Relaxed structures: amorphous SiO2/HfO2 with an oxide layer of 75% Sc and 25% W

Each slab has the added oxide between SiO2 below and HfO2 above. Learned potentials melted, quenched and relaxed it. DFT then relaxed only its middle, for up to 12 steps.

A slab (Hf24O111Sc6Si24W2), relaxed in r2SCAN:
167
Lattice="10.5 0 0 0 10.5 0 0 0 29" pbc="T T F"
O 0.204 5.249 5.103
O 2.096 7.242 5.237
O 9.776 2.42 5.358
O 7.37 8.236 5.441
O 7.091 1.838 5.504
O 10 7.893 5.459
O 4.869 7.239 5.572
O 8.949 10.359 5.567
Si 0.604 6.722 5.724
Si 10.411 3.842 5.94
Si 8.625 1.405 5.99
Si 8.78 8.806 6.04
O 4.255 3.054 6.108
Si 3.409 7.758 6.081
O 3.461 9.398 6.106
Si 6.324 7.329 6.294
Si 5.748 2.313 6.391
O 1.421 3.504 6.523
O 7.015 5.874 6.483
O 5.224 0.851 6.912
O 9.135 4.276 6.853
Si 2.862 2.906 7.03
Si 3.783 0.12 7.137
O 2.651 1.291 7.099
O 6.499 3.457 7.263
Si 7.624 4.631 7.307
O 0.657 6.54 7.341
O 8.755 1.414 7.633
O 3.221 7.095 7.559
O 8.639 8.682 7.689
O 6.136 8.044 7.758
Si 1.826 6.92 8.383
O 3.176 3.6 8.488
Si 7.291 8.768 8.648
O 3.758 9.966 8.598
O 7.843 4.937 8.871
O 7.026 10.352 8.896
Si 8.09 1.151 9.076
O 1.579 8.355 9.063
O 1.815 5.622 9.412
Si 2.575 9.526 9.64
O 7.301 2.429 9.72
Si 2.259 4.086 9.748
O 1.586 0.325 9.827
O 9.491 1.064 9.933
O 7.577 8.032 10.042
O 1.07 2.939 10.086
Si 7.3 4.03 10.114
Si 0.525 1.402 10.364
O 5.802 4.583 10.444
O 3.233 4.129 11.034
O 3.226 8.956 10.975
O 8.227 4.243 11.425
O 9.641 8.982 11.436
Si 8.153 8.23 11.543
Si 4.706 4.433 11.617
O 0.366 1.019 12.003
O 3.705 0.823 12.191
O 8.181 6.771 12.24
O 5.196 3.088 12.411
O 7.201 9.147 12.445
Si 10.434 9.952 12.473
Si 8.619 5.27 12.633
O 10.228 5.303 12.745
O 4.683 5.67 12.662
Sc 3.235 9.341 12.854
O 1.232 9.216 13.13
W 4.647 1.655 13.426
O 2.219 5.719 13.361
O 6.183 0.852 13.77
O 9.524 10.153 13.775
Si 3.675 6.194 13.855
Sc 10.412 2.317 14.034
O 7.962 4.754 14.034
Si 0.747 5.473 14.032
O 3.774 7.805 14.107
Sc 7.559 9.961 14.127
O 8.462 2.211 14.367
O 3.559 2.579 14.554
O 3.855 10.462 14.583
O 0.656 4.026 14.737
O 0.463 6.815 14.908
Si 7.665 3.458 15.032
Sc 0.33 8.76 15.041
O 0.786 1.072 15.092
O 6.039 3.239 15.146
O 4.021 5.543 15.298
O 8.678 8.436 15.384
O 6.164 8.924 15.462
Sc 2.545 0.975 15.797
Sc 4.077 8.976 16.055
Hf 4.459 3.881 16.209
O 1.913 9.357 16.174
O 7.04 6.22 16.321
W 7.33 7.886 16.496
O 8.144 3.534 16.593
O 3.086 2.567 16.889
O 3.713 0.06 17.433
O 5.722 4.013 17.837
O 3.402 7.872 17.89
O 8.514 8.423 17.927
O 6.029 8.452 17.929
O 3.329 4.768 18.034
O 8.648 0.98 18.118
O 1.144 1.099 18.171
O 6.102 1.058 18.188
Hf 7.329 2.728 18.217
O 0.76 4.688 18.2
O 0.773 7.977 18.191
Hf 2.057 9.652 18.318
Hf 1.985 3.044 18.439
Hf 2.077 6.353 18.53
Hf 7.39 9.984 18.702
O 8.785 3.065 19.53
Hf 4.625 0.958 19.587
Hf 10.072 1.066 19.602
Hf 4.807 4.586 19.605
O 8.801 6.303 19.551
Hf 4.741 7.955 19.595
Hf 9.826 8.01 19.635
O 3.521 2.676 19.665
Hf 9.889 4.715 19.712
O 3.492 9.74 19.816
O 5.933 6.282 20.018
O 3.442 6.368 19.97
O 0.77 9.844 20.022
O 0.746 2.798 20.119
O 6.065 2.877 20.094
O 5.997 9.805 20.145
O 8.788 9.821 20.075
O 0.794 6.365 20.156
O 10.122 4.566 21.747
O 4.872 8.066 21.749
O 10.121 8.073 21.749
O 4.872 1.067 21.751
O 10.123 1.068 21.75
O 4.872 4.567 21.753
O 2.151 1.071 21.944
O 7.401 1.065 21.95
O 2.151 4.57 21.946
O 7.399 4.564 21.946
O 2.15 8.072 21.942
O 7.4 8.068 21.948
Hf 1.036 2.82 22.233
Hf 6.285 2.814 22.236
Hf 1.036 6.322 22.23
Hf 6.286 6.316 22.235
Hf 1.033 9.821 22.231
Hf 6.285 9.817 22.236
Hf 3.619 1.068 23.336
Hf 8.873 1.066 23.338
Hf 3.622 4.569 23.337
Hf 8.873 4.565 23.333
Hf 3.62 8.07 23.333
Hf 8.872 8.069 23.336
O 4.917 2.817 23.71
O 10.167 2.82 23.706
O 4.918 6.321 23.709
O 10.168 6.321 23.703
O 4.91 9.817 23.703
O 10.164 9.821 23.705
O 2.474 2.821 23.762
O 7.726 2.817 23.763
O 2.476 6.322 23.757
O 7.728 6.316 23.758
O 2.469 9.821 23.761
O 7.721 9.817 23.768

A slab (Hf24O111Sc6Si24W2), relaxed in r2SCAN:
167
Lattice="10.5 0 0 0 10.5 0 0 0 29" pbc="T T F"
O 7.592 0.254 5.232
O 5.003 0.852 5.223
O 8.409 8.034 5.238
O 2.281 0.068 5.509
O 10.147 10.115 5.458
O 7.334 5.437 5.61
O 4.732 4.597 5.672
O 6.743 2.852 5.778
Si 8.635 9.6 5.76
Si 6.46 1.243 5.893
O 2.041 4.934 5.946
Si 3.574 0.929 6.021
O 3.147 2.494 5.976
O 9.927 5.965 6.043
Si 8.407 6.592 6.068
Si 6.264 4.363 6.228
Si 3.355 4.049 6.361
Si 0.918 10.482 6.407
Si 0.693 5.272 6.814
O 0.814 1.424 7.129
O 8.428 9.501 7.369
O 3.861 0.274 7.497
O 6.341 0.931 7.485
O 0.218 3.897 7.479
O 7.872 6.981 7.56
O 0.94 9.397 7.611
O 5.873 8.886 7.676
O 6.105 4.55 7.859
O 3.555 4.084 7.986
O 1.153 6.205 8.041
Si 7.405 8.448 8.065
Si 5.293 10.36 8.137
Si 0.314 2.493 8.22
O 9.287 2.164 8.613
Si 4.897 4.13 8.9
Si 0.573 9.488 9.157
O 9.966 0.04 9.51
O 5.003 2.668 9.542
O 1.245 2.479 9.606
Si 1.083 6.73 9.553
O 0.077 8.003 9.605
O 5.306 0.064 9.714
O 7.578 8.606 9.665
O 1.962 9.855 9.947
Si 8.922 1.235 9.989
O 7.358 1.729 10.015
O 4.763 5.192 10.086
O 2.481 7.35 10.132
Si 5.805 1.495 10.269
O 0.684 5.662 10.7
Si 2.6 8.753 10.931
O 9.762 2.079 11.215
Si 0.878 2.335 11.184
Si 7.883 9.001 11.215
O 8.454 0.036 11.358
O 4.089 8.92 11.404
Si 4.589 5.318 11.694
O 5.373 1.471 11.837
O 8.879 7.952 11.91
O 1.51 1.083 12.047
O 1.241 3.596 12.096
Si 1.444 5.193 12.081
O 3.021 5.479 12.067
O 5.361 6.663 12.105
O 6.537 9.008 12.093
O 1.656 8.93 12.345
O 5.208 4.035 12.444
Si 5.179 8.237 12.41
O 7.752 3.17 12.627
Sc 8.911 1.338 13.083
W 6.216 2.519 13.132
Si 1.379 10.407 13.126
Sc 10.275 7.849 13.15
O 0.767 6.007 13.332
O 10.364 10.084 13.693
O 7.099 1.04 13.812
O 4.672 8.451 13.896
O 9.873 2.531 14.299
O 2.224 0.066 14.508
O 5.601 2.916 14.811
O 3.019 5.735 15.029
O 10.018 7.65 15.115
O 1.877 2.835 15.276
Sc 3.623 9.083 15.329
Sc 1.013 6.273 15.48
Si 0.267 2.808 15.583
O 1.89 8.065 15.589
O 5.653 5.58 15.666
Sc 0.503 9.446 15.778
O 4.544 0.26 15.947
Hf 2.846 1.497 16.353
O 10.409 4.271 16.352
W 4.019 6.083 16.444
O 0.129 1.42 16.514
Hf 6.012 3.836 16.502
O 4.426 7.782 16.73
O 4.713 2.313 17.211
O 2.215 10.232 17.223
O 7.616 1.3 17.425
O 9.85 9.409 17.409
Hf 5.811 0.418 17.493
O 2.416 5.98 17.521
O 7.595 3.776 17.646
O 4.614 4.732 17.713
O 2.357 2.593 18.04
O 7.828 6.198 17.957
Hf 9.461 0.742 18.122
O 7.019 9.302 18.069
Hf 9.453 4.755 18.174
Sc 8.752 7.92 18.189
O 10.424 6.642 18.38
O 9.691 2.705 18.724
O 4.522 9.863 18.805
Hf 4.223 2.95 19.164
Hf 2.457 9.93 19.197
O 5.771 1.514 19.314
O 0.668 0.595 19.351
Hf 1.716 6.121 19.378
Hf 7.472 2.618 19.454
Hf 1.149 2.583 19.63
O 0.481 4.521 19.57
Hf 6.693 5.872 19.613
O 5.363 7.327 19.716
O 5.82 4.062 19.782
O 2.48 7.99 19.822
Hf 6.139 9.065 19.819
O 8.382 0.873 20.009
O 3.091 1.24 20.04
O 2.967 4.354 20.015
O 8.322 4.526 20.039
O 7.996 7.868 20.044
O 1.782 2.658 21.646
O 1.777 9.653 21.646
O 7.03 2.661 21.657
O 1.779 6.162 21.651
O 7.026 6.164 21.663
O 7.025 9.657 21.659
O 4.311 2.657 21.848
O 4.309 6.157 21.844
O 9.558 2.659 21.852
O 9.555 6.159 21.851
O 4.306 9.655 21.853
O 9.554 9.654 21.855
Hf 3.197 0.906 22.13
Hf 8.445 0.907 22.141
Hf 3.195 4.407 22.129
Hf 8.443 4.407 22.144
Hf 3.192 7.905 22.132
Hf 8.439 7.907 22.146
Hf 0.535 2.655 23.235
Hf 5.78 2.656 23.241
Hf 0.53 6.156 23.237
Hf 5.775 6.156 23.244
Hf 0.534 9.653 23.236
Hf 5.779 9.655 23.244
O 1.828 0.903 23.6
O 7.075 0.908 23.612
O 1.828 4.402 23.604
O 7.075 4.404 23.619
O 1.828 7.909 23.61
O 7.075 7.911 23.624
O 4.633 0.907 23.663
O 9.888 0.907 23.664
O 4.632 4.409 23.661
O 9.887 4.409 23.666
O 4.632 7.903 23.663
O 9.886 7.904 23.668

A slab (Hf24O111Sc6Si24W2), relaxed in r2SCAN:
167
Lattice="10.5 0 0 0 10.5 0 0 0 29" pbc="T T F"
O 1.678 7.81 5.032
O 2.26 10.498 5.265
O 1.025 2.388 5.475
O 1.518 5.007 5.53
O 9.948 6.637 5.497
O 4.038 8.484 5.684
O 7.526 5.428 5.803
Si 1.042 6.544 5.814
Si 2.509 8.99 5.79
Si 2.102 1.363 6.14
O 3.497 2.172 6.13
O 5.747 3.474 6.205
Si 0.705 3.779 6.25
O 9.637 4.157 6.223
O 5.216 6.1 6.165
O 5.687 0.768 6.29
Si 9.001 5.64 6.352
Si 4.978 2.168 6.745
Si 6.244 4.941 6.651
Si 4.938 7.596 6.693
O 6.199 8.6 6.965
O 2.074 9.091 7.343
O 1.365 6.654 7.413
Si 6.011 10.142 7.431
O 1.629 1.094 7.689
O 8.922 6.267 7.844
O 0.963 3.523 7.852
O 7.383 0.137 8.099
O 9.574 1.588 8.148
O 4.189 7.248 8.061
O 6.573 4.87 8.258
Si 1.471 7.997 8.338
O 4.911 2.234 8.388
Si 0.591 2.062 8.492
O 4.709 10.22 8.457
O 10.448 8.305 8.765
Si 8.236 1.189 8.967
Si 7.845 5.696 8.993
O 7.337 2.497 9.225
O 2.844 5.119 9.277
Si 3.539 6.562 9.368
Si 5.799 2.473 9.692
O 7.092 6.92 9.717
O 2.318 7.658 9.694
O 0.866 2.329 10.081
O 8.508 4.798 10.139
Si 5.043 10.179 10.067
O 8.595 0.562 10.397
O 6.274 9.218 10.362
O 5.453 1.173 10.587
O 5.579 3.812 10.591
Sc 1.605 4.48 10.645
O 4.57 6.367 10.624
Sc 0.057 8.116 10.733
Si 7.154 7.995 10.923
O 3.762 9.652 10.871
O 0.438 6.1 11.141
O 8.73 8.376 11.107
Si 4.657 4.91 11.359
Si 0.962 1.821 11.69
O 2.371 1.091 11.782
Sc 7.828 4.329 11.921
O 3.239 4.396 11.872
Si 8.645 0.944 12
O 10.302 0.857 12.183
O 8.12 2.456 12.184
Si 3.161 10.247 12.245
O 0.979 3.274 12.368
O 6.781 7.56 12.434
O 5.652 5.125 12.693
Si 10.498 6.096 12.754
O 2.176 9.205 12.934
O 9.148 5.296 12.981
O 8.045 10.368 12.998
O 4.444 0.291 13.121
O 10.332 7.709 13.113
O 1.401 5.798 13.514
Sc 8.278 8.474 13.488
Sc 1.949 3.853 14.141
O 3.736 7.27 14.152
W 4.853 5.917 14.261
Sc 1.641 7.8 14.291
Si 4.399 1.093 14.506
O 2.93 1.852 14.634
O 3.83 4.616 14.833
O 5.68 2.006 15.059
O 0.557 4.111 15.383
O 8.029 8.185 15.371
O 5.991 6.253 15.521
O 4.34 0.096 15.791
O 1.42 9.239 15.805
O 0.682 6.713 15.987
O 8.782 5.501 16.115
Hf 2.302 0.471 16.237
Si 10.367 5.255 16.289
O 0.849 1.614 16.777
Hf 7.712 7.029 16.894
W 5.6 1.679 16.959
O 3.933 1.995 17.517
Hf 0.759 8.127 17.468
O 6.255 0.314 17.832
O 6.422 2.993 17.823
O 6.097 8.206 17.754
O 0.113 4.939 17.855
O 3.405 5.298 17.858
O 9.357 7.541 17.987
O 2.793 7.88 17.96
O 6.335 5.668 18.095
O 10.172 9.916 18.14
O 2.615 10.498 18.162
Hf 4.635 6.863 18.318
Hf 0.245 1.281 18.594
O 9.376 2.545 19.104
O 1.688 2.848 19.242
Hf 3.24 1.555 19.52
Hf 6.232 4.328 19.511
Hf 2.824 4.551 19.522
Hf 6.321 9.328 19.541
Hf 9.918 4.349 19.591
O 0.906 8.198 19.623
Hf 2.717 9.06 19.682
O 4.436 3.106 19.787
Hf 9.372 8.835 19.761
O 7.654 7.921 19.91
O 4.557 8.169 19.862
O 4.535 0.17 20.139
O 8.095 5.011 20.062
O 4.651 5.583 20.102
O 8.1 10.437 20.068
O 1.41 0.397 20.181
O 1.128 5.387 20.213
O 2.862 4.186 21.783
O 6.364 4.186 21.784
O 9.864 4.188 21.786
O 2.864 9.436 21.772
O 6.361 9.438 21.773
O 9.864 9.441 21.771
O 2.863 1.462 21.967
O 6.363 1.463 21.97
O 9.863 1.467 21.968
O 2.864 6.71 21.978
O 6.364 6.71 21.976
O 9.864 6.713 21.966
Hf 1.112 0.348 22.254
Hf 4.612 0.346 22.252
Hf 8.113 0.349 22.253
Hf 1.113 5.595 22.267
Hf 4.613 5.596 22.268
Hf 8.114 5.595 22.268
Hf 2.863 2.928 23.362
Hf 6.363 2.928 23.364
Hf 9.864 2.929 23.366
Hf 2.864 8.184 23.359
Hf 6.364 8.185 23.359
Hf 9.864 8.183 23.353
O 1.114 4.222 23.739
O 4.612 4.221 23.737
O 8.112 4.221 23.741
O 1.112 9.474 23.725
O 4.611 9.475 23.726
O 8.11 9.474 23.722
O 1.113 1.779 23.785
O 4.612 1.78 23.783
O 8.113 1.779 23.787
O 1.109 7.034 23.788
O 4.614 7.035 23.791
O 8.117 7.035 23.788

A slab (Hf24O111Sc6Si24W2), relaxed in r2SCAN:
167
Lattice="10.5 0 0 0 10.5 0 0 0 29" pbc="T T F"
O 5.72 2.302 5.119
O 0.426 2.668 5.054
O 3.056 2.138 5.176
O 8.345 2.953 5.207
O 6.562 4.777 5.685
Si 6.883 3.196 5.814
Si 9.728 3.36 5.915
Si 4.426 1.811 5.967
Si 1.737 2.535 6.01
O 10.031 4.957 6.04
O 4.343 6.039 6.009
O 3.531 8.483 6.088
O 1.696 6.511 6.188
O 4.562 0.267 6.344
Si 3.181 6.99 6.589
Si 5.746 5.693 6.734
O 1.871 3.975 6.779
Si 0.891 5.282 6.88
O 1.403 1.349 7.086
O 6.633 6.939 7.222
Si 4.098 9.515 7.21
O 4.299 2.592 7.39
O 6.863 2.815 7.409
O 9.836 2.84 7.469
O 9.449 0.381 7.944
Si 0.095 1.511 8.042
O 5.412 4.876 8.095
O 5.341 8.984 8.1
Si 5.512 3.273 8.209
O 3.284 7.019 8.224
O 7.892 8.933 8.271
O 0.522 5.616 8.418
Si 6.588 8.017 8.426
O 2.936 9.624 8.362
O 10.205 8.172 8.814
Si 9.245 9.509 8.851
Si 2.976 8.231 9.287
Si 0.334 6.839 9.51
O 0.293 1.69 9.631
O 5.861 3.047 9.78
O 6.51 7.308 9.858
O 8.168 1.934 10.012
O 1.736 7.481 10.13
O 4.035 8.569 10.406
O 9.291 10.101 10.372
O 2.934 2.031 10.502
Si 9.474 1.209 10.626
Si 7.254 3.108 10.636
O 8.092 4.518 10.691
O 10.147 6.171 10.823
Sc 1.212 2.756 11.331
Si 6.481 7.28 11.484
Si 8.874 5.553 11.695
Si 3.496 1.584 11.922
Si 4.333 9.037 11.944
O 9.996 1.841 11.96
O 5.483 6.133 12.044
O 7.969 6.864 11.96
O 4.205 0.148 12.093
O 5.939 8.693 12.07
O 6.958 2.744 12.164
O 1.7 4.521 12.158
Sc 2.154 6.561 12.549
O 4.388 2.821 12.62
O 3.332 8.143 12.801
O 2.177 1.83 12.864
O 0.348 9.439 13.019
O 9.315 4.858 13.098
Si 5.874 2.949 13.317
O 3.542 5.508 13.627
Si 5.135 5.824 13.626
Sc 2.589 3.652 13.81
O 5.902 4.425 13.981
O 1.008 6.809 14.186
O 8.572 8.186 14.311
W 9.697 9.551 14.293
O 8.74 0.625 14.424
O 5.973 1.797 14.394
O 0.508 3.21 14.492
Si 9.666 4.165 14.565
O 5.554 6.963 14.656
O 8.455 3.165 15.055
O 3.087 2.265 15.502
Si 8.476 1.66 15.716
O 2.201 4.64 15.762
O 10.006 5.237 15.759
W 1.533 6.292 15.846
O 4.278 9.993 15.788
Hf 4.811 1.313 15.92
O 10.303 9.28 15.975
O 2.955 7.318 16.066
Hf 4.957 8.025 16.264
Hf 1.254 2.591 16.37
Sc 8.457 7.999 16.436
O 6.763 8.897 16.466
O 7.22 1.176 16.62
O 9.887 1.515 16.584
O 0.743 6.673 17.447
O 5.393 6.615 17.626
O 1.701 1.198 17.779
O 8.365 6.583 17.845
O 4.823 1.095 17.94
O 1.018 3.77 17.924
O 5.26 3.76 17.95
O 8.604 9.352 18.057
O 8.357 4.003 18.15
O 4.826 9.085 18.217
O 1.526 9.188 18.172
Hf 6.613 10.276 18.248
Hf 10.392 10.391 18.26
Hf 9.994 5.146 18.358
Hf 6.623 5.157 18.415
Hf 3.199 10.342 18.561
O 6.836 1.393 19.435
O 10.16 1.432 19.452
Hf 4.95 2.641 19.539
O 3.053 6.658 19.454
Sc 4.815 7.543 19.645
Hf 1.475 7.72 19.647
Sc 8.424 2.622 19.713
Hf 1.538 2.67 19.662
Hf 8.396 7.823 19.674
O 10.155 6.623 19.755
O 3.169 1.329 19.866
O 6.74 6.582 19.882
O 6.825 9.203 19.977
O 10.182 9.212 20.024
O 3.17 3.802 20.054
O 6.6 3.916 20.118
O 10.248 3.967 20.078
O 3.119 9.133 20.148
O 1.432 2.758 21.741
O 4.934 2.758 21.738
O 8.442 2.756 21.741
O 1.432 8.009 21.73
O 4.933 8.01 21.731
O 8.437 8.005 21.733
O 1.432 0.036 21.924
O 4.936 0.036 21.927
O 8.435 0.033 21.922
O 1.43 5.283 21.933
O 4.932 5.282 21.934
O 8.435 5.282 21.933
Hf 3.18 4.169 22.223
Hf 6.683 4.17 22.225
Hf 10.182 4.165 22.228
Hf 3.182 9.422 22.211
Hf 6.684 9.419 22.214
Hf 10.183 9.416 22.21
Hf 1.432 1.501 23.32
Hf 4.935 1.505 23.32
Hf 8.436 1.498 23.32
Hf 1.431 6.757 23.317
Hf 4.93 6.758 23.317
Hf 8.433 6.755 23.319
O 10.181 0.349 23.741
O 3.183 0.355 23.739
O 6.687 0.354 23.743
O 3.184 2.796 23.695
O 6.682 2.796 23.694
O 10.184 2.793 23.703
O 3.18 5.608 23.747
O 6.682 5.61 23.747
O 3.179 8.049 23.683
O 10.183 8.048 23.689
O 6.679 8.051 23.689
O 10.18 5.606 23.75

A slab (Hf24O111Sc6Si24W2), relaxed in r2SCAN:
167
Lattice="10.5 0 0 0 10.5 0 0 0 29" pbc="T T F"
O 8.34 2.939 5.056
O 9.342 5.638 5.296
O 2.795 9.296 5.487
O 4.373 0.968 5.644
O 0.24 7.899 5.62
O 0.444 3.66 5.655
Si 9.357 4.074 5.742
O 2.63 5.498 5.761
O 7.881 7.636 6.017
O 5.598 9.187 6.067
O 5.832 3.13 6.185
Si 9.432 7.019 6.163
Si 4.148 9.952 6.192
O 2.979 3.093 6.261
Si 1.805 4.212 6.386
O 5.072 6.774 6.354
Si 1.552 8.604 6.359
Si 4.413 2.364 6.493
Si 7.42 2.819 6.465
Si 6.339 7.835 6.631
Si 3.541 6.37 6.809
O 8.438 3.956 7.141
O 2.469 7.542 7.224
O 0.802 9.751 7.223
O 7.462 1.465 7.398
O 9.897 6.681 7.704
O 1.189 4.68 7.843
O 3.784 10.035 7.785
O 4.423 2.023 8.081
O 3.766 5.393 8.084
O 6.7 7.83 8.209
O 9.77 1.144 8.449
Si 0.62 0.262 8.462
O 1.883 1.278 8.463
Si 3.447 0.871 8.646
Si 0.252 5.694 8.704
Si 8.202 1.289 8.852
O 7.854 10.287 9.4
O 9.68 4.808 9.586
Si 4.357 5.437 9.58
O 0.44 9.658 9.634
Si 6.473 7.446 9.736
O 5.589 4.393 9.792
O 4.96 6.917 9.848
O 0.989 6.57 9.879
O 7.712 6.473 10.024
O 3.921 0.665 10.158
O 7.894 2.217 10.161
Si 8.698 5.43 10.719
O 3.296 5.181 10.766
O 6.585 8.59 10.85
Si 7.729 9.71 10.906
Si 0.254 9.799 11.228
Si 6.064 4.249 11.354
O 7.683 4.455 11.5
Si 0.719 6.624 11.493
O 9.129 9.107 11.538
O 1.92 10.186 11.521
Si 3.291 0.557 11.621
O 10.153 0.801 11.576
Si 7.314 1.944 11.707
O 5.889 2.699 11.808
O 9.702 6.119 11.817
O 7.1 0.356 11.851
O 0.765 8.215 12.034
O 2.99 2.063 12.186
O 5.256 5.258 12.278
Si 3.557 5.577 12.381
O 1.798 5.929 12.446
O 4.077 10.156 12.666
Sc 2.767 8.708 12.903
O 8.118 2.319 13.111
O 0.647 2.875 13.128
O 3.855 7.012 13.178
Hf 9.836 1.31 13.455
O 3.418 4.334 13.549
W 2.322 2.882 13.706
O 0.621 10.23 13.778
Sc 9.689 8.729 13.926
O 8.54 10.323 14.166
O 7.953 7.928 14.644
O 7.876 4.575 14.678
O 5.36 8.898 14.754
O 2.673 1.579 14.864
O 2.671 8.645 14.9
O 1.505 3.981 15.2
Sc 4.231 7.383 15.197
Hf 6.889 9.795 15.267
O 9.67 1.926 15.514
Hf 7.822 2.842 15.456
Sc 1.617 10.166 15.452
O 6.355 1.333 15.573
O 10.163 5.935 15.621
Hf 7.849 6.272 15.613
O 0.002 8.794 15.839
O 5.873 6.206 15.978
O 2.87 5.914 16.304
W 1.13 5.258 16.381
O 6.278 3.533 16.935
O 1.264 0.532 17.207
O 6.301 9.775 17.243
Hf 5.166 1.74 17.251
O 8.728 3.321 17.294
Sc 4.875 5.045 17.309
O 3.765 3.25 17.396
O 8.432 7.182 17.365
O 4.184 7.747 17.481
O 4.01 10.455 17.638
O 9.116 10.453 17.621
Hf 10.093 1.75 17.686
O 0.91 4.024 17.737
Hf 10.084 8.498 17.738
O 0.903 6.728 17.839
Si 4.941 9.078 18.16
O 6.393 1.684 18.761
O 6.188 5.325 18.817
Hf 2.574 7.249 18.833
Hf 2.322 0.191 18.94
Hf 7.537 3.573 18.881
O 1.236 8.923 18.896
Hf 2.462 3.389 18.99
Sc 7.595 10.409 18.98
Hf 7.427 6.918 19.096
O 1.083 1.887 19.19
O 3.309 5.344 19.237
O 6.142 8.585 19.227
O 8.87 1.901 19.407
O 8.823 8.65 19.447
O 3.635 1.787 19.475
O 8.674 5.267 19.47
O 3.691 8.958 19.479
O 2.419 0.061 21.092
O 7.67 0.061 21.082
O 2.419 3.56 21.091
O 7.67 3.56 21.081
O 2.42 7.059 21.093
O 7.671 7.059 21.081
O 4.944 0.055 21.287
O 10.196 0.055 21.283
O 4.944 3.555 21.287
O 10.197 3.557 21.282
O 4.945 7.054 21.285
O 10.198 7.057 21.28
Hf 3.831 1.806 21.579
Hf 9.084 1.806 21.567
Hf 3.831 5.305 21.578
Hf 9.084 5.306 21.566
Hf 3.833 8.805 21.577
Hf 9.084 8.805 21.566
Hf 1.167 0.054 22.675
Hf 6.421 0.054 22.669
Hf 1.166 3.555 22.674
Hf 6.421 3.554 22.669
Hf 1.166 7.055 22.674
Hf 6.42 7.054 22.668
O 7.714 1.808 23.039
O 2.461 5.306 23.05
O 7.713 5.307 23.037
O 2.461 8.808 23.048
O 7.713 8.807 23.036
O 0.02 1.805 23.095
O 2.461 1.809 23.051
O 5.274 1.804 23.1
O 0.019 5.307 23.096
O 5.273 5.305 23.099
O 0.019 8.804 23.096
O 5.273 8.804 23.099
